Relaxed surfaces of La2Ca3Cu6 (R-3m)

Miller indices refer to the conventional cell with roughly a = 4.2 Å, c = 53.9 Å. A slab's termination, or an adsorbate's site, needn't be the most stable one. Unless it was free, the lattice is the bulk crystal's, which may come from another functional.

A (0001) slab (3 Ca, 6 Cu and 2 La atoms), relaxed in r2SCAN+rVV10 with the first 5 atoms held:
11
Lattice="4.2033 0 0 -2.1017 3.6402 0 0 0 30.3702" pbc="T T F"
Cu 0 0 12.829
Cu 0 2.427 12.843
La 2.102 1.213 14.82
Cu 0 0 16.785
Cu 0 2.427 16.784
Ca 0 0 7.857
Ca 2.102 1.213 11.005
La 2.102 1.213 18.745
Cu 0 0 20.787
Cu 0 2.427 20.787
Ca 2.102 1.213 22.524

A (0 1 -1 11) slab (12 Ca, 24 Cu and 8 La atoms), relaxed in r2SCAN+rVV10 with the first 18 atoms held:
44
Lattice="4.2033 0 0 2.1017 22.3515 0 0 0 26.5056" pbc="T T F"
Cu 2.102 2.064 11.307
La 4.203 4.363 11.506
Cu 2.102 6.685 11.722
Ca 4.203 12.877 11.793
Cu 2.102 19.068 11.864
La 4.203 21.39 12.08
Cu 4.203 1.338 12.279
Ca 2.102 16.167 12.73
Cu 4.203 18.355 12.846
Cu 2.102 5.225 13.66
Ca 4.203 7.413 13.776
Cu 2.102 22.241 14.226
La 2.102 2.19 14.426
Cu 4.203 4.511 14.641
Ca 2.102 10.703 14.713
Cu 4.203 16.894 14.784
La 2.102 19.216 15
Cu 4.203 21.516 15.199
Cu 2.102 9.494 7.952
Ca 4.203 11.551 8.062
Cu 4.203 4.314 8.523
La 2.102 6.516 8.599
Cu 4.203 8.754 8.756
Ca 2.102 14.807 9.12
La 4.203 1.276 9.214
Cu 4.203 21.396 9.177
Cu 2.102 3.53 9.331
Ca 4.203 18.332 9.864
Cu 2.102 20.577 9.96
Cu 4.203 7.342 10.689
Ca 2.102 9.554 10.849
Ca 4.203 14.025 15.656
Cu 2.102 16.238 15.817
Cu 4.203 3.003 16.545
Ca 2.102 5.248 16.642
Cu 4.203 20.05 17.174
Cu 2.102 2.183 17.329
La 2.102 22.304 17.292
Ca 4.203 8.773 17.386
Cu 2.102 14.826 17.75
La 4.203 17.064 17.907
Cu 2.102 19.266 17.982
Ca 2.102 12.029 18.443
Cu 4.203 14.086 18.553

A (11-20) slab (15 Ca, 30 Cu and 10 La atoms), relaxed in r2SCAN+rVV10:
55
Lattice="7.2804 0 0 2.4268 17.9287 0 0 0 24.0466" pbc="T T F"
Cu 2.444 0.013 7.741
Cu 7.263 17.915 7.741
La 7.285 1.936 7.815
Cu 2.473 3.816 7.845
Cu 4.869 3.886 7.846
Cu 4.838 14.043 7.846
Cu 7.234 14.112 7.845
La 2.423 15.992 7.815
Ca 7.342 5.734 8.045
Ca 2.366 12.195 8.045
Ca 4.854 8.964 8.208
Cu 1.216 0.007 9.834
La 3.663 1.911 9.849
La 6.044 16.018 9.849
Cu 8.491 17.922 9.834
Cu 1.239 3.818 9.896
Cu 6.093 3.819 9.897
Cu 3.614 14.109 9.897
Cu 8.469 14.111 9.896
Ca 3.662 5.67 9.967
Ca 6.045 12.259 9.967
Ca 1.213 8.964 10.076
Cu 2.408 0 12.023
Cu 4.872 0 12.023
La 7.296 1.9 12.023
Cu 2.444 3.826 12.023
Cu 4.882 3.841 12.023
Ca 7.303 5.656 12.023
Ca 4.854 8.964 12.023
Ca 2.404 12.273 12.023
Cu 4.825 14.088 12.023
Cu 7.263 14.103 12.023
La 2.411 16.029 12.023
Ca 1.213 8.964 13.971
Cu 6.093 3.819 14.149
Ca 3.662 5.67 14.08
Ca 6.045 12.259 14.08
Cu 3.614 14.109 14.149
Cu 1.216 0.007 14.213
La 3.663 1.911 14.198
Cu 1.239 3.818 14.151
Cu 8.469 14.111 14.151
La 6.044 16.018 14.198
Cu 8.491 17.922 14.213
Ca 4.854 8.964 15.839
Ca 7.342 5.734 16.002
Ca 2.366 12.195 16.002
La 7.285 1.936 16.232
Cu 2.473 3.816 16.202
Cu 4.869 3.886 16.201
Cu 4.838 14.043 16.201
Cu 7.234 14.112 16.202
La 2.423 15.992 16.232
Cu 2.444 0.013 16.306
Cu 7.263 17.915 16.306

A (11-26) slab (18 Ca, 36 Cu and 12 La atoms), relaxed in r2SCAN+rVV10:
66
Lattice="7.2804 0 0 2.4268 18.4149 0 0 0 28.5031" pbc="T T F"
Ca 2.496 9.754 8.219
Cu 4.928 11.628 8.373
Cu 7.316 11.628 8.376
La 2.463 13.521 8.733
Cu 7.26 15.425 9.015
Cu 4.869 15.463 9.026
La 2.385 17.345 9.531
Ca 1.349 6.198 9.669
Cu 2.392 0.838 9.956
Cu 4.778 0.851 9.961
Ca 6.154 9.406 10.062
Cu 3.698 11.235 10.373
Cu 8.552 11.241 10.372
Ca 7.225 2.631 10.601
La 6.097 13.144 10.684
Cu 3.637 15.041 11.068
Cu 8.492 15.029 11.064
Ca 4.94 5.842 11.403
La 6.034 16.918 11.446
Cu 1.155 0.342 11.939
Cu 6.013 0.347 11.938
Ca 2.488 8.983 12.083
Ca 3.558 2.194 12.384
Cu 4.911 10.768 12.433
Cu 7.334 10.796 12.441
La 2.464 12.697 12.814
Cu 4.841 14.576 13.187
Cu 7.292 14.568 13.188
Ca 1.222 5.359 13.335
La 2.393 16.426 13.592
Cu 4.801 18.339 14.007
Cu 7.219 18.344 14.007
Ca 6.141 8.555 14.077
Ca 7.206 1.705 14.426
Cu 3.692 10.335 14.496
Cu 8.556 10.331 14.496
La 6.101 12.249 14.911
Ca 4.845 4.901 15.168
Cu 3.653 14.098 15.316
Cu 8.482 14.106 15.315
La 6.03 15.978 15.689
Ca 2.509 8.065 16.119
Cu 3.583 17.906 16.07
Cu 8.44 17.879 16.062
Ca 3.579 1.277 16.42
Cu 4.912 9.918 16.564
Cu 7.335 9.912 16.565
Ca 1.127 4.418 17.1
La 2.459 11.757 17.057
Cu 4.856 13.633 17.435
Cu 7.282 13.646 17.439
La 2.397 15.53 17.819
Ca 6.122 7.629 17.902
Cu 4.796 17.44 18.13
Cu 7.222 17.433 18.131
Ca 7.193 0.853 18.441
Cu 1.289 9.408 18.542
Cu 3.675 9.421 18.547
Ca 4.718 4.062 18.834
La 6.108 11.329 18.972
Cu 3.625 13.211 19.477
Cu 8.514 13.25 19.488
La 6.031 15.153 19.77
Cu 3.566 17.047 20.13
Cu 8.459 17.047 20.127
Ca 3.571 0.505 20.284

A (1 2 -3 11) slab (24 Ca, 48 Cu and 16 La atoms), relaxed in r2SCAN+rVV10:
88
Lattice="11.1209 0 0 -3.9718 18.625 0 0 0 25.8662" pbc="T T F"
Cu 7.916 0.791 8.044
Ca 5.408 2.406 8.206
Cu 7.283 11.602 8.317
La -2.553 17.584 8.253
La 4.85 13.516 8.368
Cu 10.242 0.947 8.472
Cu 0.271 16.711 8.457
Cu -1.507 11.315 8.654
Cu 2.444 15.806 8.668
Ca 3.177 5.93 8.783
Ca 0.949 9.454 8.834
Cu 3.784 0.346 9.273
Cu 7.216 15.18 9.308
Cu 2.164 18.383 9.281
La 0.763 13.266 9.468
Ca 1.597 2.471 9.569
La 4.866 17.079 9.638
Cu 3.206 11.391 9.67
Cu -1.475 15.291 9.712
Ca -0.745 5.661 9.808
Ca 8.002 9.074 9.889
Cu 5.6 11.059 9.936
Cu -0.055 0.288 10.606
Ca 8.54 2.051 10.609
Cu 3.199 14.589 10.606
Cu -0.718 10.754 10.816
La 8.005 12.75 10.853
Cu 2.301 0.077 11.101
Ca 6.321 5.362 11.058
Cu 5.621 14.583 11.102
La 0.756 16.629 11.207
Ca 3.998 8.764 11.32
Cu 1.63 10.746 11.365
Cu 3.067 18.44 11.773
Ca 4.682 1.702 11.932
Cu -0.824 14.288 11.973
Cu 6.388 10.235 12.118
La -3.148 16.37 12.193
Cu 5.48 18.352 12.332
Ca 2.395 5.074 12.405
La 4.078 12.351 12.381
Cu 1.591 14.07 12.425
Ca 0.079 8.341 12.518
Cu 8.791 10.156 12.531
Ca 0.715 1.34 13.348
Cu -0.848 18.15 13.335
Cu 6.352 14.236 13.442
Ca 9.521 4.607 13.461
Cu 2.464 9.954 13.534
La 3.865 15.955 13.485
La -0.03 11.936 13.673
Cu 1.555 18.07 13.748
Ca 7.233 7.979 13.934
Cu -2.353 14.018 13.893
Cu 4.877 9.866 14.093
Ca 7.917 0.917 14.546
Cu 6.313 17.56 14.501
La 7.188 11.677 14.66
Ca 5.595 4.319 14.808
Cu -1.506 9.604 14.765
Cu 2.323 13.723 14.764
La -0.062 15.556 15.014
Cu -2.459 17.552 15.05
Ca 3.375 7.63 15.257
Cu 0.849 9.393 15.26
Cu 4.745 13.717 15.26
Cu 2.344 17.247 15.93
Ca 3.913 0.607 15.977
Ca 1.54 4.02 16.058
La 3.077 11.227 16.228
Cu -1.702 13.014 16.154
Cu 4.738 16.915 16.196
Ca -0.803 7.21 16.297
La 7.18 15.04 16.398
Cu 8.131 9.335 16.593
Cu 5.78 9.923 16.585
Cu 0.728 13.126 16.558
Ca 10.967 0.227 17.033
Ca 8.738 3.751 17.083
Cu 5.5 12.5 17.198
Cu -1.671 16.99 17.212
Cu 1.673 8.734 17.394
Cu 7.672 11.595 17.409
La 3.094 14.79 17.498
Cu 0.66 16.704 17.549
La -0.624 10.722 17.613
Ca 6.507 7.275 17.66
Cu 4 8.89 17.822

A (2 1 -3 13) slab (24 Ca, 48 Cu and 16 La atoms), relaxed in r2SCAN+rVV10:
88
Lattice="11.1209 0 0 -2.3831 18.8941 0 0 0 25.329" pbc="T T F"
La 3.087 17.567 8.002
Cu 5.842 18.693 8.041
Cu 2.371 11.594 8.092
La 6.931 13.626 8.22
Cu 10.41 0.754 8.307
Ca 1.801 2.704 8.305
Cu -1.347 14.388 8.29
Ca -0.11 10.028 8.376
Cu 4.708 11.559 8.478
Cu 0.831 15.274 8.491
Ca 6.452 6.358 8.63
Cu 5.618 16.259 8.92
Cu 4.058 0.91 9.239
Cu 0.583 12.756 9.214
La -0.787 17.891 9.205
Ca 8.822 3.053 9.304
Cu 9.338 12.174 9.261
Cu 6.509 1.053 9.474
La 3.283 14.074 9.505
Cu 8.033 15.995 9.461
Ca 2.505 6.785 9.571
Ca 7.175 10.062 9.669
Cu 0.116 1.574 10.379
Cu 1.61 16.54 10.392
Cu 5.497 12.295 10.599
Ca 4.839 3.541 10.727
Ca 3.045 10.521 10.711
La 6.473 18.476 10.706
Ca 9.647 7.075 10.812
Cu 4.035 16.647 10.812
Cu 2.467 1.61 10.906
La -0.878 14.564 11.019
Cu 7.85 12.506 11.078
Cu 7.206 2.095 11.634
Cu 1.468 12.816 11.732
Cu 8.728 16.952 11.72
Ca 0.937 4.044 11.945
La 4.887 0.03 11.998
Cu 9.62 2.285 12.047
Ca -0.863 10.945 12.035
La 6.35 14.906 12.009
Ca 5.555 7.504 12.122
Cu 0.018 17.193 12.177
Cu 3.857 12.953 12.28
Cu 3.292 2.468 13.049
Ca 1.594 7.917 13.206
Cu 4.748 17.122 13.152
La 0.8 0.515 13.32
Ca 8.012 4.476 13.294
Cu 8.65 13.136 13.282
La 2.262 15.391 13.331
Ca 6.212 11.376 13.383
Cu 5.681 2.605 13.597
Cu 7.159 17.363 13.609
Cu -0.057 13.326 13.695
La 8.028 0.856 14.31
Cu 10.42 2.915 14.251
Cu 4.683 13.81 14.423
Ca 8.623 8.346 14.517
Cu 0.731 17.668 14.517
Ca 4.104 4.9 14.618
Ca 2.31 11.88 14.602
La -1.707 15.839 14.623
Cu 1.652 3.126 14.73
Cu 3.156 17.775 14.937
Cu 7.033 13.847 14.95
Ca -0.026 5.359 15.659
La 3.866 1.347 15.824
Ca 4.644 8.636 15.758
Cu 0.64 14.368 15.855
Cu 7.854 18.32 15.868
Ca 9.448 12.368 16.025
Cu 6.566 2.665 16.115
Cu 8.932 3.247 16.068
Cu 3.091 14.51 16.09
La 5.553 16.424 16.124
Cu -0.852 18.056 16.409
Ca 0.697 9.062 16.699
Cu 6.318 0.147 16.838
Cu 2.441 3.862 16.851
Cu 8.497 1.033 17.039
Ca 7.259 5.393 16.953
Ca 5.348 12.717 17.024
Cu 7.86 14.667 17.021
La 0.218 1.795 17.109
Cu 4.778 3.826 17.237
Cu -1.076 15.621 17.288
La 1.679 16.747 17.327

A (1 0 -1 10) slab (12 Ca, 24 Cu and 8 La atoms), relaxed in r2SCAN+rVV10 with the first 17 atoms held:
44
Lattice="4.2033 0 0 0 21.6488 0 0 0 27.4914" pbc="T T F"
Cu 2.102 14.168 11.839
La 0 11.861 11.936
Cu 2.102 9.544 12.039
Cu 0 19.472 12.645
La 2.102 17.155 12.748
Cu 0 14.847 12.845
Ca 0 0.694 13.632
Cu 2.102 20.164 13.642
Ca 0 4.704 13.849
Ca 0 8.713 14.066
Cu 2.102 10.892 14.057
Cu 0 16.209 14.854
La 2.102 13.901 14.95
Cu 0 11.584 15.053
Cu 2.102 21.512 15.66
La 0 19.195 15.763
Cu 2.102 16.888 15.859
Cu 2.102 6.869 8.236
Ca 0 0.967 8.324
Ca 0 4.816 8.307
La 2.102 9.843 8.918
Cu 0 7.619 9.009
Cu 0 12.041 8.956
Cu 2.102 12.79 9.799
La 0 15.05 9.779
Cu 2.102 17.282 9.827
Cu 0 18.06 10.657
Ca 2.102 20.296 10.681
Ca 2.102 2.771 10.997
Cu 0 8.94 10.995
Ca 2.102 6.742 11.114
Ca 2.102 2.687 16.577
Ca 2.102 6.624 16.626
Cu 0 0.477 16.7
Ca 2.102 10.768 17.021
Cu 0 12.99 17.037
Cu 2.102 13.788 17.849
La 0 16.023 17.918
Cu 2.102 18.281 17.897
Cu 0 1.819 18.677
Cu 0 19.038 18.738
La 2.102 21.241 18.774
Ca 0 4.617 19.336
Cu 2.102 2.594 19.446

A (0 1 -1 23) slab (18 Ca, 36 Cu and 12 La atoms), relaxed in r2SCAN+rVV10 with the first 37 atoms held:
66
Lattice="4.2033 0 0 2.1017 33.1707 0 0 0 31.3124" pbc="T T F"
La 4.203 0.025 12.356
Cu 2.102 21.837 12.634
Cu 4.203 3.135 12.708
La 2.102 24.947 12.986
Cu 2.102 28.051 13.327
Cu 2.102 2.122 13.376
Ca 2.102 5.142 13.587
Ca 2.102 10.955 13.655
Ca 2.102 16.767 13.723
Cu 2.102 19.787 13.934
Cu 4.203 27.029 13.982
La 4.203 30.133 14.324
Cu 4.203 18.774 14.602
Cu 2.102 0.073 14.675
La 4.203 21.884 14.954
Cu 4.203 24.988 15.295
Cu 2.102 32.23 15.343
Ca 4.203 2.08 15.555
Ca 4.203 7.892 15.622
Ca 4.203 13.704 15.69
Cu 4.203 16.725 15.902
Cu 2.102 23.967 15.95
La 2.102 27.07 16.291
Cu 2.102 15.711 16.569
Cu 2.102 30.181 16.643
La 2.102 18.822 16.921
Cu 2.102 21.926 17.262
Cu 4.203 29.168 17.311
Ca 4.203 32.188 17.522
Ca 2.102 4.829 17.59
Ca 2.102 10.642 17.658
Cu 2.102 13.662 17.869
Cu 4.203 20.904 17.917
La 4.203 24.008 18.259
Cu 4.203 12.649 18.537
Cu 4.203 27.118 18.61
La 4.203 15.759 18.889
Ca 4.203 26.106 7.905
Cu 4.203 29.142 8.35
Cu 2.102 28.08 8.769
La 2.102 31.223 9.068
Cu 4.203 1.113 9.552
Ca 2.102 22.971 9.816
Cu 2.102 25.946 9.95
Cu 2.102 0.091 9.998
La 2.102 3.119 10.431
Cu 4.203 24.916 10.617
Cu 2.102 6.137 10.877
La 4.203 28.079 11.055
Cu 4.203 31.146 11.23
Cu 4.203 5.154 11.382
Ca 4.203 8.045 11.674
Ca 4.203 19.879 11.808
Cu 4.203 22.854 11.933
Cu 2.102 30.124 11.985
Cu 4.203 18.823 19.25
Cu 2.102 26.123 19.319
Ca 4.203 1.814 19.454
Ca 2.102 29.145 19.466
Cu 2.102 17.794 19.729
La 2.102 20.888 20.139
Cu 2.102 24.021 20.538
Cu 4.203 22.974 20.974
Ca 4.203 26.095 21.426
Ca 4.203 32.018 21.401
Ca 2.102 29.184 23.197

A (0 1 -1 20) slab (15 Ca, 30 Cu and 10 La atoms), relaxed in r2SCAN+rVV10 with the first 26 atoms held:
55
Lattice="4.2033 0 0 0 30.1723 0 0 0 28.9297" pbc="T T F"
Cu 2.102 9.01 12.022
Ca 0 22.679 12.146
Cu 0 25.706 12.16
Ca 0 16.874 12.458
Cu 0 8.042 12.755
Ca 0 11.07 12.769
Cu 2.102 24.739 12.893
La 2.102 27.865 13.041
Cu 2.102 0.813 13.179
Cu 0 30.008 13.899
La 0 2.955 14.037
Cu 0 6.082 14.186
Ca 2.102 19.751 14.309
Cu 2.102 22.778 14.323
Ca 2.102 13.946 14.621
Cu 2.102 5.114 14.918
Ca 2.102 8.142 14.932
Cu 0 21.811 15.056
La 0 24.938 15.204
Cu 0 28.057 15.342
Cu 2.102 27.08 16.062
La 2.102 0.027 16.2
Cu 2.102 3.154 16.349
Ca 0 16.823 16.472
Cu 0 19.851 16.486
Ca 0 11.019 16.784
Ca 0 28.657 7.901
Cu 0 1.548 8.117
Cu 2.102 0.52 8.614
La 2.102 3.678 8.73
Cu 2.102 6.772 8.988
Cu 0 5.781 9.497
La 0 8.836 9.748
Cu 2.102 28.653 9.95
Cu 0 11.877 9.994
Ca 2.102 25.682 10.015
Cu 2.102 10.93 10.558
Ca 2.102 13.833 10.676
Cu 0 27.67 10.69
La 0 0.686 10.89
Cu 0 3.77 10.894
Cu 2.102 2.797 11.711
La 2.102 5.895 11.864
Cu 2.102 18.874 17.044
Cu 0 2.201 17.115
Ca 0 5.223 17.075
La 2.102 21.961 17.328
Cu 2.102 25.071 17.519
Cu 0 24.067 18.052
La 0 27.198 18.269
Cu 0 0.18 18.471
Ca 2.102 8.193 18.834
Cu 2.102 29.336 18.975
Ca 2.102 2.307 19.219
Ca 0 5.476 20.802

A (11-23) slab (30 Ca, 60 Cu and 20 La atoms), relaxed in r2SCAN+rVV10 with the first 40 atoms held:
110
Lattice="14.5607 0 0 -1.2134 18.0515 0 0 0 26.0768" pbc="T T F"
La 3.64 1.217 11.18
La 10.921 1.217 11.18
Cu 1.213 3.194 11.412
Cu 6.067 3.18 11.41
Cu 8.494 3.194 11.412
Cu 13.347 3.18 11.41
Ca 3.64 4.993 11.622
Ca 10.921 4.993 11.622
Ca 1.213 8.169 11.995
Ca 8.494 8.169 11.995
Ca 6.067 11.346 12.367
Ca 13.347 11.346 12.367
Cu 1.213 13.144 12.578
Cu 8.494 13.144 12.578
Cu 3.64 13.158 12.58
Cu 10.921 13.158 12.58
La 6.067 15.122 12.81
La 13.347 15.122 12.81
Cu 1.213 17.073 13.038
Cu 3.64 17.072 13.038
Cu 8.494 17.073 13.038
Cu 10.921 17.072 13.038
La 0 0.972 13.267
La 7.28 0.972 13.267
Cu 2.427 2.936 13.497
Cu 4.854 2.95 13.499
Cu 9.707 2.936 13.497
Cu 12.134 2.95 13.499
Ca 0 4.748 13.71
Ca 7.28 4.748 13.71
Ca 4.854 7.925 14.082
Ca 12.134 7.925 14.082
Ca 2.427 11.101 14.454
Ca 9.707 11.101 14.454
Cu 0 12.914 14.667
Cu 4.854 12.9 14.665
Cu 7.28 12.914 14.667
Cu 12.134 12.9 14.665
La 2.427 14.877 14.897
La 9.707 14.877 14.897
Ca 1.282 8.64 8.296
Ca 6.018 11.823 8.436
Ca 13.372 11.845 8.437
Cu 1.233 13.712 8.444
Cu 3.63 13.743 8.447
Cu 8.502 13.711 8.449
Cu 10.904 13.752 8.458
La 6.073 15.629 8.667
La 13.364 15.64 8.658
Cu 1.233 17.63 8.844
Cu 3.625 17.602 8.839
Cu 8.514 17.614 8.847
Cu 10.905 17.577 8.841
La -0.012 1.437 9.173
La 7.272 1.456 9.171
Cu 2.457 3.285 9.359
Cu 9.721 3.31 9.363
Cu 12.114 3.345 9.37
Cu 4.852 3.359 9.363
Ca 0.036 5.191 9.688
Ca 7.305 5.201 9.684
Ca 12.255 8.37 10.111
Ca 4.787 8.404 10.203
Ca 9.727 11.638 10.301
Ca 2.442 11.652 10.313
Cu 0.008 13.511 10.492
Cu 4.855 13.485 10.487
Cu 7.284 13.455 10.481
Cu 12.136 13.484 10.484
La 2.431 15.411 10.657
La 9.701 15.398 10.669
Cu 0.002 17.313 10.898
Cu 4.854 17.317 10.898
Cu 7.283 17.326 10.9
Cu 12.13 17.309 10.899
Cu 0.004 16.837 15.177
Cu 4.85 16.819 15.177
Cu 7.28 16.829 15.179
Cu 12.132 16.833 15.178
La 3.646 0.696 15.408
La 10.916 0.683 15.42
Cu 1.211 2.61 15.593
Cu 6.063 2.639 15.596
Cu 8.492 2.609 15.59
Cu 13.34 2.583 15.585
Ca 10.905 4.442 15.763
Ca 3.62 4.456 15.776
Ca 8.561 7.69 15.874
Ca 1.092 7.724 15.966
Ca 6.042 10.893 16.393
Ca 13.311 10.903 16.388
Cu 1.233 12.749 16.707
Cu 8.495 12.735 16.714
Cu 3.626 12.784 16.714
Cu 10.89 12.809 16.718
La 6.076 14.638 16.906
La 13.359 14.657 16.904
Cu 3.62 16.532 17.23
Cu 8.509 16.544 17.238
Cu 10.901 16.516 17.233
Cu 1.229 16.569 17.236
La -0.017 0.454 17.419
La 7.274 0.465 17.409
Cu 2.443 2.342 17.619
Cu 4.846 2.383 17.628
Cu 9.718 2.351 17.63
Cu 12.114 2.382 17.633
Ca -0.025 4.249 17.64
Ca 7.329 4.271 17.64
Ca 12.066 7.454 17.781
